Relaxed structures from a DFT study of these cases:
- bulk tetragonal (P4mm) PbTiO3; at -2% biaxial strain in its (001) plane
- bulk cubic perovskite SrRuO3; stress-free
- a shorted capacitor of tetragonal (P4mm) PbTiO3 (001) between SrO-ended SrRuO3(001) electrodes; 17 cation planes thick, ending in TiO2, at -2% biaxial strain, cubic perovskite SrRuO3 strained to fit the film, abrupt single-domain model

They can include metastable forms, forms that only their symmetry keeps from distorting, and reference structures, such as a clean host or a free molecule. Many lattices were held, and may come from another functional. Learned potentials proposed many of the starting structures, and made any amorphous part.

A periodic stack of film and electrode (36 O, 8 Pb, 3 Ru, 4 Sr and 9 Ti atoms), relaxed in r2SCAN+rVV10 with its third lattice vector free:
60
Lattice="3.8009 0 0 0 3.8009 0 0 0 50.0423" pbc="T T T"
Pb 0 0 0.179
O 1.9 0 1.919
O 0 1.9 1.919
Ti 1.9 1.9 2.221
O 1.9 1.9 4.04
Pb 0 0 4.384
O 1.9 0 6.121
O 0 1.9 6.121
Ti 1.9 1.9 6.422
O 1.9 1.9 8.241
Pb 0 0 8.584
O 1.9 0 10.321
O 0 1.9 10.321
Ti 1.9 1.9 10.621
O 1.9 1.9 12.44
Pb 0 0 12.784
O 1.9 0 14.52
O 0 1.9 14.52
Ti 1.9 1.9 14.821
O 1.9 1.9 16.639
Pb 0 0 16.983
O 1.9 0 18.719
O 0 1.9 18.719
Ti 1.9 1.9 19.02
O 1.9 1.9 20.838
Pb 0 0 21.182
O 1.9 0 22.917
O 0 1.9 22.917
Ti 1.9 1.9 23.217
O 1.9 1.9 25.036
Pb 0 0 25.378
O 1.9 0 27.11
O 0 1.9 27.11
Ti 1.9 1.9 27.402
O 1.9 1.9 29.229
Pb 0 0 29.547
O 1.9 0 31.308
O 0 1.9 31.308
Ti 1.9 1.9 31.543
O 1.9 1.9 33.352
Sr 0 0 33.643
O 1.9 0 35.376
O 0 1.9 35.376
Ru 1.9 1.9 35.5
O 1.9 1.9 37.486
Sr 0 0 37.593
O 1.9 0 39.538
O 0 1.9 39.538
Ru 1.9 1.9 39.605
O 1.9 1.9 41.585
Sr 0 0 41.707
O 1.9 0 43.651
O 0 1.9 43.651
Ru 1.9 1.9 43.775
O 1.9 1.9 45.693
Sr 0 0 46.033
O 1.9 0 47.748
O 0 1.9 47.748
Ti 1.9 1.9 48.07
O 1.9 1.9 49.884
